Relaxed structures: CsRhSe2

Films of CsRhSe2 with (11-20) faces were cut to different thicknesses. Each has the bulk's composition, and bare surfaces. Indices refer to the conventional cell of the ordered crystal (P-3m1). The in-plane lattice was held at the bulk's, and all atoms relaxed.

CsRhSe2 (P-3m1), relaxed in vdW-DF2 (VASP):
{"group": "P-3m1", "cell": {"a": 4.048, "c": 8.115}, "sites": [["Cs", "1a", 0, 0, 0], ["Rh", "1b", 0, 0, 0.5], ["Se", "2d", "1/3", "2/3", 0.6554]]}

CsRhSe2 (P-3m1), relaxed in r2SCAN+D3(BJ)-ATM (our DFT code):
{"group": "P-3m1", "cell": {"a": 3.865, "c": 7.872}, "sites": [["Cs", "1a", 0, 0, 0], ["Rh", "1b", 0, 0, 0.5], ["Se", "2d", "1/3", "2/3", 0.6531]]}

The (11-20) surface of CsRhSe2 (P-3m1), 5.8 Å film, relaxed in r2SCAN (our DFT code):
12
Lattice="7.901 0 0 0 6.7254 0 0 0 16.866" pbc="T T F"
Cs 0 3.363 5.731
Se 2.787 1.273 6.591
Se 5.114 5.452 6.591
Rh 3.95 3.363 6.909
Cs 0 0 8.433
Rh 3.95 0 8.433
Se 5.302 2.105 8.433
Se 2.599 4.62 8.433
Rh 3.95 3.363 9.957
Se 2.787 1.273 10.275
Se 5.114 5.452 10.275
Cs 0 3.363 11.135

The (11-20) surface of CsRhSe2 (P-3m1), 5.8 Å film, relaxed in PBEsol (our DFT code):
12
Lattice="7.7033 0 0 0 6.696 0 0 0 16.866" pbc="T T F"
Cs 0 3.348 5.787
Se 2.74 1.248 6.582
Se 4.963 5.448 6.582
Rh 3.852 3.348 6.914
Cs 0 0 8.433
Rh 3.852 0 8.433
Se 5.186 2.094 8.433
Se 2.518 4.602 8.433
Rh 3.852 3.348 9.952
Se 2.74 1.248 10.284
Se 4.963 5.448 10.284
Cs 0 3.348 11.079

The (11-20) surface of CsRhSe2 (P-3m1), 5.8 Å film, relaxed in vdW-DF2 (VASP):
12
Lattice="8.1133 0 0 0 7.0119 0 0 0 16.866" pbc="T T F"
Cs 0 3.506 5.645
Se 2.846 1.337 6.504
Se 5.267 5.675 6.504
Rh 4.057 3.506 6.837
Cs 0 0 8.433
Rh 4.057 0 8.433
Se 5.468 2.204 8.433
Se 2.645 4.808 8.433
Rh 4.057 3.506 10.029
Se 2.846 1.337 10.362
Se 5.267 5.675 10.362
Cs 0 3.506 11.221

The (11-20) surface of CsRhSe2 (P-3m1), 5.8 Å film, relaxed in r2SCAN+D3(BJ)-ATM (our DFT code):
12
Lattice="7.8719 0 0 0 6.6942 0 0 0 16.866" pbc="T T F"
Cs 0 3.347 5.744
Se 2.776 1.256 6.581
Se 5.096 5.438 6.581
Rh 3.936 3.347 6.901
Cs 0 0 8.433
Rh 3.936 0 8.433
Se 5.289 2.103 8.433
Se 2.583 4.591 8.433
Rh 3.936 3.347 9.965
Se 2.776 1.256 10.285
Se 5.096 5.438 10.285
Cs 0 3.347 11.122

The (11-20) surface of CsRhSe2 (P-3m1), 7.7 Å film, relaxed in r2SCAN (our DFT code):
16
Lattice="7.901 0 0 0 6.7254 0 0 0 18.799" pbc="T T F"
Cs 0 3.363 5.636
Se 2.735 1.273 6.586
Se 5.166 5.452 6.586
Rh 3.95 3.363 6.818
Cs 0 0 8.317
Rh 3.95 0 8.447
Se 5.166 2.186 8.474
Se 2.735 4.54 8.474
Se 2.735 1.177 10.325
Se 5.166 5.548 10.325
Rh 3.95 3.363 10.352
Cs 0 3.363 10.482
Rh 3.95 0 11.981
Se 5.166 2.09 12.213
Se 2.735 4.636 12.213
Cs 0 0 13.163

The (11-20) surface of CsRhSe2 (P-3m1), 7.7 Å film, relaxed in PBEsol (our DFT code):
16
Lattice="7.7033 0 0 0 6.696 0 0 0 18.799" pbc="T T F"
Cs 0 3.348 5.715
Se 2.699 1.256 6.587
Se 5.004 5.44 6.587
Rh 3.852 3.348 6.824
Cs 0 0 8.298
Rh 3.852 0 8.458
Se 5.04 2.171 8.488
Se 2.664 4.525 8.488
Se 2.664 1.177 10.311
Rh 3.852 3.348 10.341
Se 5.04 5.519 10.311
Cs 0 3.348 10.501
Rh 3.852 0 11.975
Se 5.004 2.092 12.212
Se 2.699 4.604 12.212
Cs 0 0 13.084

The (11-20) surface of CsRhSe2 (P-3m1), 7.7 Å film, relaxed in vdW-DF2 (VASP):
16
Lattice="8.1133 0 0 0 7.0119 0 0 0 18.799" pbc="T T F"
Cs 0 3.506 5.515
Se 2.82 1.337 6.443
Se 5.293 5.675 6.443
Rh 4.057 3.506 6.731
Cs 0 0 8.226
Rh 4.057 0 8.393
Se 5.341 2.274 8.439
Se 2.772 4.738 8.439
Se 2.772 1.232 10.36
Rh 4.057 3.506 10.406
Se 5.341 5.78 10.36
Cs 0 3.506 10.573
Rh 4.057 0 12.068
Se 5.293 2.169 12.356
Se 2.82 4.843 12.356
Cs 0 0 13.284

The (11-20) surface of CsRhSe2 (P-3m1), 7.7 Å film, relaxed in r2SCAN+D3(BJ)-ATM (our DFT code):
16
Lattice="7.8719 0 0 0 6.6942 0 0 0 18.799" pbc="T T F"
Cs 0 3.347 5.66
Se 2.716 1.261 6.592
Se 5.156 5.433 6.592
Rh 3.936 3.347 6.816
Cs 0 0 8.333
Rh 3.936 0 8.449
Se 5.153 2.178 8.474
Se 2.719 4.516 8.474
Se 2.719 1.169 10.325
Rh 3.936 3.347 10.35
Se 5.153 5.525 10.325
Cs 0 3.347 10.466
Rh 3.936 0 11.983
Se 5.156 2.086 12.207
Se 2.716 4.608 12.207
Cs 0 0 13.139

The (11-20) surface of CsRhSe2 (P-3m1), 9.7 Å film, relaxed in r2SCAN (our DFT code):
20
Lattice="7.901 0 0 0 6.7254 0 0 0 20.732" pbc="T T F"
Cs 0 3.363 5.551
Se 2.75 1.271 6.555
Se 5.151 5.455 6.555
Rh 3.95 3.363 6.831
Cs 0 0 8.177
Rh 3.95 0 8.466
Se 5.142 2.176 8.49
Se 2.759 4.55 8.49
Se 2.708 1.115 10.366
Cs 0 3.363 10.366
Rh 3.95 3.363 10.366
Se 5.193 5.611 10.366
Se 5.142 2.176 12.242
Se 2.759 4.55 12.242
Rh 3.95 0 12.266
Cs 0 0 12.555
Rh 3.95 3.363 13.901
Se 2.75 1.271 14.177
Se 5.151 5.455 14.177
Cs 0 3.363 15.181

The (11-20) surface of CsRhSe2 (P-3m1), 9.7 Å film, relaxed in PBEsol (our DFT code):
20
Lattice="7.7033 0 0 0 6.696 0 0 0 20.732" pbc="T T F"
Cs 0 3.348 5.641
Se 2.726 1.246 6.557
Se 4.977 5.45 6.557
Rh 3.852 3.348 6.839
Cs 0 0 8.172
Rh 3.852 0 8.476
Se 5.011 2.162 8.505
Se 2.692 4.534 8.505
Se 2.64 1.113 10.366
Cs 0 3.348 10.366
Rh 3.852 3.348 10.366
Se 5.063 5.583 10.366
Se 5.011 2.162 12.227
Se 2.692 4.534 12.227
Rh 3.852 0 12.256
Cs 0 0 12.56
Rh 3.852 3.348 13.893
Se 2.726 1.246 14.175
Se 4.977 5.45 14.175
Cs 0 3.348 15.091

The (11-20) surface of CsRhSe2 (P-3m1), 9.7 Å film, relaxed in vdW-DF2 (VASP):
20
Lattice="8.1133 0 0 0 7.0119 0 0 0 20.732" pbc="T T F"
Cs 0 3.506 5.379
Se 2.835 1.335 6.37
Se 5.278 5.677 6.37
Rh 4.057 3.506 6.701
Cs 0 0 8.048
Rh 4.057 0 8.38
Se 5.307 2.261 8.418
Se 2.806 4.751 8.418
Se 2.744 1.154 10.366
Cs 0 3.506 10.366
Rh 4.057 3.506 10.366
Se 5.37 5.858 10.366
Se 5.307 2.261 12.314
Se 2.806 4.751 12.314
Rh 4.057 0 12.352
Cs 0 0 12.684
Rh 4.057 3.506 14.031
Se 2.835 1.335 14.362
Se 5.278 5.677 14.362
Cs 0 3.506 15.353

The (11-20) surface of CsRhSe2 (P-3m1), 9.7 Å film, relaxed in r2SCAN+D3(BJ)-ATM (our DFT code):
20
Lattice="7.8719 0 0 0 6.6942 0 0 0 20.732" pbc="T T F"
Cs 0 3.347 5.584
Se 2.731 1.258 6.565
Se 5.141 5.436 6.565
Rh 3.936 3.347 6.832
Cs 0 0 8.202
Rh 3.936 0 8.47
Se 5.13 2.169 8.493
Se 2.742 4.525 8.493
Se 2.692 1.11 10.366
Cs 0 3.347 10.366
Rh 3.936 3.347 10.366
Se 5.18 5.584 10.366
Se 5.13 2.169 12.239
Se 2.742 4.525 12.239
Rh 3.936 0 12.262
Cs 0 0 12.53
Rh 3.936 3.347 13.9
Se 2.731 1.258 14.167
Se 5.141 5.436 14.167
Cs 0 3.347 15.148

The (11-20) surface of CsRhSe2 (P-3m1), 11.6 Å film, relaxed in r2SCAN (our DFT code):
24
Lattice="7.901 0 0 0 6.7254 0 0 0 22.665" pbc="T T F"
Cs 0 3.363 5.545
Se 2.747 1.27 6.57
Se 5.154 5.455 6.57
Rh 3.95 3.363 6.831
Cs 0 0 8.171
Rh 3.95 0 8.472
Se 5.143 2.176 8.491
Se 2.758 4.549 8.491
Cs 0 3.363 10.224
Se 2.724 1.123 10.385
Rh 3.95 3.363 10.391
Se 5.177 5.602 10.385
Rh 3.95 0 12.274
Se 5.177 2.24 12.28
Se 2.724 4.486 12.28
Cs 0 0 12.441
Se 2.758 1.186 14.174
Rh 3.95 3.363 14.193
Se 5.143 5.539 14.174
Cs 0 3.363 14.494
Rh 3.95 0 15.834
Se 5.154 2.092 16.095
Se 2.747 4.633 16.095
Cs 0 0 17.12

The (11-20) surface of CsRhSe2 (P-3m1), 11.6 Å film, relaxed in PBEsol (our DFT code):
24
Lattice="7.7033 0 0 0 6.696 0 0 0 22.665" pbc="T T F"
Cs 0 3.348 5.638
Se 2.723 1.246 6.574
Se 4.98 5.45 6.574
Rh 3.852 3.348 6.842
Cs 0 0 8.172
Rh 3.852 0 8.487
Se 5.011 2.164 8.513
Se 2.693 4.532 8.513
Cs 0 3.348 10.244
Se 2.66 1.122 10.387
Rh 3.852 3.348 10.391
Se 5.043 5.574 10.387
Rh 3.852 0 12.274
Se 5.043 2.226 12.278
Se 2.66 4.47 12.278
Cs 0 0 12.421
Se 2.693 1.184 14.152
Rh 3.852 3.348 14.178
Se 5.011 5.512 14.152
Cs 0 3.348 14.493
Rh 3.852 0 15.823
Se 4.98 2.102 16.091
Se 2.723 4.594 16.091
Cs 0 0 17.027

The (11-20) surface of CsRhSe2 (P-3m1), 11.6 Å film, relaxed in vdW-DF2 (VASP):
24
Lattice="8.1133 0 0 0 7.0119 0 0 0 22.665" pbc="T T F"
Cs 0 3.506 5.326
Se 2.832 1.336 6.343
Se 5.282 5.676 6.343
Rh 4.057 3.506 6.661
Cs 0 0 7.997
Rh 4.057 0 8.343
Se 5.309 2.261 8.378
Se 2.805 4.751 8.378
Cs 0 3.506 10.184
Se 2.767 1.167 10.346
Se 5.347 5.845 10.346
Rh 4.057 3.506 10.358
Rh 4.057 0 12.307
Se 5.347 2.339 12.319
Se 2.767 4.673 12.319
Cs 0 0 12.481
Se 2.805 1.245 14.287
Rh 4.057 3.506 14.322
Se 5.309 5.767 14.287
Cs 0 3.506 14.668
Rh 4.057 0 16.004
Se 5.282 2.17 16.322
Se 2.832 4.842 16.322
Cs 0 0 17.339

The (11-20) surface of CsRhSe2 (P-3m1), 11.6 Å film, relaxed in r2SCAN+D3(BJ)-ATM (our DFT code):
24
Lattice="7.8719 0 0 0 6.6942 0 0 0 22.665" pbc="T T F"
Cs 0 3.347 5.583
Se 2.728 1.258 6.585
Se 5.144 5.436 6.585
Rh 3.936 3.347 6.836
Cs 0 0 8.203
Rh 3.936 0 8.48
Se 5.131 2.17 8.497
Se 2.741 4.525 8.497
Cs 0 3.347 10.234
Se 2.708 1.118 10.389
Rh 3.936 3.347 10.392
Se 5.164 5.576 10.389
Rh 3.936 0 12.273
Se 5.164 2.229 12.276
Se 2.708 4.465 12.276
Cs 0 0 12.431
Se 2.741 1.178 14.168
Rh 3.936 3.347 14.185
Se 5.131 5.517 14.168
Cs 0 3.347 14.462
Rh 3.936 0 15.829
Se 5.144 2.089 16.081
Se 2.728 4.605 16.081
Cs 0 0 17.082
